Relaxed structures: Ca8Co

A uniaxial stress strained Ca8Co along [110]. Positive strain is tensile. The atoms and the rest of the lattice relaxed, so that the only stress is the imposed one.

Ca8Co (Fm-3m), relaxed in GAM (VASP):
{"group": "Fm-3m", "cell": {"a": 11.067}, "sites": [["Ca", "8c", 0.25, 0.25, 0.25], ["Ca", "24e", 0, 0, 0.2513], ["Co", "4a", 0, 0, 0]]}

Ca8Co (Fm-3m), relaxed in HSE12s (our DFT code):
{"group": "Fm-3m", "cell": {"a": 11.219}, "sites": [["Ca", "8c", 0.25, 0.25, 0.25], ["Ca", "24e", 0, 0, 0.2415], ["Co", "4a", 0, 0, 0]]}

Ca8Co (Fm-3m), -1.5% uniaxial strain along [110], relaxed in r2SCAN (our DFT code):
{"group": "Immm", "cell": {"a": 7.76, "b": 7.869, "c": 11.226}, "sites": [["Ca", "4i", 0, 0, 0.2413], ["Ca", "4j", 0, 0.5, 0.2505], ["Ca", "8n", 0.2441, 0.2439, 0], ["Co", "2a", 0, 0, 0]]}

Ca8Co (Fm-3m), -1.5% uniaxial strain along [110], relaxed in PBEsol (our DFT code):
{"group": "Immm", "cell": {"a": 7.615, "b": 7.724, "c": 11.013}, "sites": [["Ca", "4i", 0, 0, 0.242], ["Ca", "4j", 0, 0.5, 0.2506], ["Ca", "8n", 0.2446, 0.2446, 0], ["Co", "2a", 0, 0, 0]]}

Ca8Co (Fm-3m), -1.5% uniaxial strain along [110], relaxed in GAM (VASP):
{"group": "Immm", "cell": {"a": 7.708, "b": 7.833, "c": 11.148}, "sites": [["Ca", "4i", 0, 0, 0.2502], ["Ca", "4j", 0, 0.5, 0.2521], ["Ca", "8n", 0.2489, 0.247, 0.5], ["Co", "2a", 0, 0, 0]]}

Ca8Co (Fm-3m), -1.5% uniaxial strain along [110], relaxed in HSE12s (our DFT code):
{"group": "Immm", "cell": {"a": 7.814, "b": 7.927, "c": 11.295}, "sites": [["Ca", "4i", 0, 0, 0.2402], ["Ca", "4j", 0, 0.5, 0.2504], ["Ca", "8n", 0.2429, 0.2424, 0], ["Co", "2a", 0, 0, 0]]}

Ca8Co (Fm-3m), -1.5% uniaxial strain along [110], relaxed in HSE06 (our DFT code):
{"group": "Immm", "cell": {"a": 7.797, "b": 7.91, "c": 11.27}, "sites": [["Ca", "4i", 0, 0, 0.2405], ["Ca", "4j", 0, 0.5, 0.2505], ["Ca", "8n", 0.2432, 0.2429, 0], ["Co", "2a", 0, 0, 0]]}

Ca8Co (Fm-3m), -0.75% uniaxial strain along [110], relaxed in r2SCAN (our DFT code):
{"group": "Immm", "cell": {"a": 7.819, "b": 7.873, "c": 11.184}, "sites": [["Ca", "4i", 0, 0, 0.242], ["Ca", "4j", 0, 0.5, 0.2502], ["Ca", "8n", 0.2434, 0.2433, 0], ["Co", "2a", 0, 0, 0]]}

Ca8Co (Fm-3m), -0.75% uniaxial strain along [110], relaxed in GAM (VASP):
{"group": "Immm", "cell": {"a": 7.767, "b": 7.831, "c": 11.11}, "sites": [["Ca", "4i", 0, 0, 0.2508], ["Ca", "4j", 0, 0.5, 0.2511], ["Ca", "8n", 0.2489, 0.2479, 0.5], ["Co", "2a", 0, 0, 0]]}

Ca8Co (Fm-3m), +0.75% uniaxial strain along [110], relaxed in r2SCAN (our DFT code):
{"group": "Immm", "cell": {"a": 7.883, "b": 7.937, "c": 11.093}, "sites": [["Ca", "4i", 0, 0, 0.2436], ["Ca", "4j", 0, 0.5, 0.2502], ["Ca", "8n", 0.2422, 0.242, 0], ["Co", "2a", 0, 0, 0]]}

Ca8Co (Fm-3m), +0.75% uniaxial strain along [110], relaxed in PBEsol (our DFT code):
{"group": "Immm", "cell": {"a": 7.735, "b": 7.788, "c": 10.889}, "sites": [["Ca", "4i", 0, 0, 0.2441], ["Ca", "4j", 0, 0.5, 0.2502], ["Ca", "8n", 0.2428, 0.2427, 0], ["Co", "2a", 0, 0, 0]]}

Ca8Co (Fm-3m), +0.75% uniaxial strain along [110], relaxed in GAM (VASP):
{"group": "Immm", "cell": {"a": 7.825, "b": 7.884, "c": 11.025}, "sites": [["Ca", "4i", 0, 0, 0.252], ["Ca", "4j", 0, 0.5, 0.2511], ["Ca", "8n", 0.2496, 0.2486, 0.5], ["Co", "2a", 0, 0, 0]]}

Ca8Co (Fm-3m), +0.75% uniaxial strain along [110], relaxed in HSE12s (our DFT code):
{"group": "Immm", "cell": {"a": 7.937, "b": 7.993, "c": 11.177}, "sites": [["Ca", "4i", 0, 0, 0.2422], ["Ca", "4j", 0, 0.5, 0.2501], ["Ca", "8n", 0.2411, 0.2406, 0], ["Co", "2a", 0, 0, 0]]}

Ca8Co (Fm-3m), +0.75% uniaxial strain along [110], relaxed in HSE06 (our DFT code):
{"group": "Immm", "cell": {"a": 7.919, "b": 7.975, "c": 11.153}, "sites": [["Ca", "4i", 0, 0, 0.2426], ["Ca", "4j", 0, 0.5, 0.2501], ["Ca", "8n", 0.2414, 0.241, 0], ["Co", "2a", 0, 0, 0]]}

Ca8Co (Fm-3m), +1.5% uniaxial strain along [110], relaxed in r2SCAN (our DFT code):
{"group": "Immm", "cell": {"a": 7.889, "b": 7.996, "c": 11.043}, "sites": [["Ca", "4i", 0, 0, 0.2445], ["Ca", "4j", 0, 0.5, 0.2502], ["Ca", "8n", 0.2417, 0.2411, 0], ["Co", "2a", 0, 0, 0]]}

Ca8Co (Fm-3m), +1.5% uniaxial strain along [110], relaxed in PBEsol (our DFT code):
{"group": "Immm", "cell": {"a": 7.74, "b": 7.846, "c": 10.843}, "sites": [["Ca", "4i", 0, 0, 0.245], ["Ca", "4j", 0, 0.5, 0.2504], ["Ca", "8n", 0.2423, 0.2419, 0], ["Co", "2a", 0, 0, 0]]}

Ca8Co (Fm-3m), +1.5% uniaxial strain along [110], relaxed in GAM (VASP):
{"group": "Immm", "cell": {"a": 7.824, "b": 7.943, "c": 10.981}, "sites": [["Ca", "4i", 0, 0, 0.2527], ["Ca", "4j", 0, 0.5, 0.2521], ["Ca", "8n", 0.2495, 0.2513, 0], ["Co", "2a", 0, 0, 0]]}

Ca8Co (Fm-3m), +1.5% uniaxial strain along [110], relaxed in HSE12s (our DFT code):
{"group": "Immm", "cell": {"a": 7.941, "b": 8.052, "c": 11.132}, "sites": [["Ca", "4i", 0, 0, 0.243], ["Ca", "4j", 0, 0.5, 0.2501], ["Ca", "8n", 0.2407, 0.2397, 0], ["Co", "2a", 0, 0, 0]]}

Ca8Co (Fm-3m), +1.5% uniaxial strain along [110], relaxed in HSE06 (our DFT code):
{"group": "Immm", "cell": {"a": 7.923, "b": 8.034, "c": 11.108}, "sites": [["Ca", "4i", 0, 0, 0.2434], ["Ca", "4j", 0, 0.5, 0.2502], ["Ca", "8n", 0.241, 0.2401, 0], ["Co", "2a", 0, 0, 0]]}

Ca8Co (Fm-3m), +1.5% uniaxial strain along [110], other dimensions held, relaxed in r2SCAN (our DFT code):
{"group": "Immm", "cell": {"a": 7.878, "b": 7.996, "c": 11.141}, "sites": [["Ca", "4i", 0, 0, 0.243], ["Ca", "4j", 0, 0.5, 0.2503], ["Ca", "8n", 0.242, 0.2414, 0], ["Co", "2a", 0, 0, 0]]}

Ca8Co (Fm-3m), +1.5% uniaxial strain along [110], other dimensions held, relaxed in PBEsol (our DFT code):
{"group": "Immm", "cell": {"a": 7.73, "b": 7.846, "c": 10.933}, "sites": [["Ca", "4i", 0, 0, 0.2436], ["Ca", "4j", 0, 0.5, 0.2504], ["Ca", "8n", 0.2425, 0.2421, 0], ["Co", "2a", 0, 0, 0]]}

Ca8Co (Fm-3m), +1.5% uniaxial strain along [110], other dimensions held, relaxed in GAM (VASP):
{"group": "Immm", "cell": {"a": 7.826, "b": 7.943, "c": 11.067}, "sites": [["Ca", "4i", 0, 0, 0.2517], ["Ca", "4j", 0, 0.5, 0.2521], ["Ca", "8n", 0.2498, 0.2515, 0], ["Co", "2a", 0, 0, 0]]}

Ca8Co (Fm-3m), +1.5% uniaxial strain along [110], other dimensions held, relaxed in HSE12s (our DFT code):
{"group": "Immm", "cell": {"a": 7.933, "b": 8.052, "c": 11.219}, "sites": [["Ca", "4i", 0, 0, 0.2417], ["Ca", "4j", 0, 0.5, 0.2502], ["Ca", "8n", 0.2409, 0.2399, 0], ["Co", "2a", 0, 0, 0]]}

Ca8Co (Fm-3m), +1.5% uniaxial strain along [110], other dimensions held, relaxed in HSE06 (our DFT code):
{"group": "Immm", "cell": {"a": 7.916, "b": 8.034, "c": 11.194}, "sites": [["Ca", "4i", 0, 0, 0.2421], ["Ca", "4j", 0, 0.5, 0.2502], ["Ca", "8n", 0.2412, 0.2403, 0], ["Co", "2a", 0, 0, 0]]}
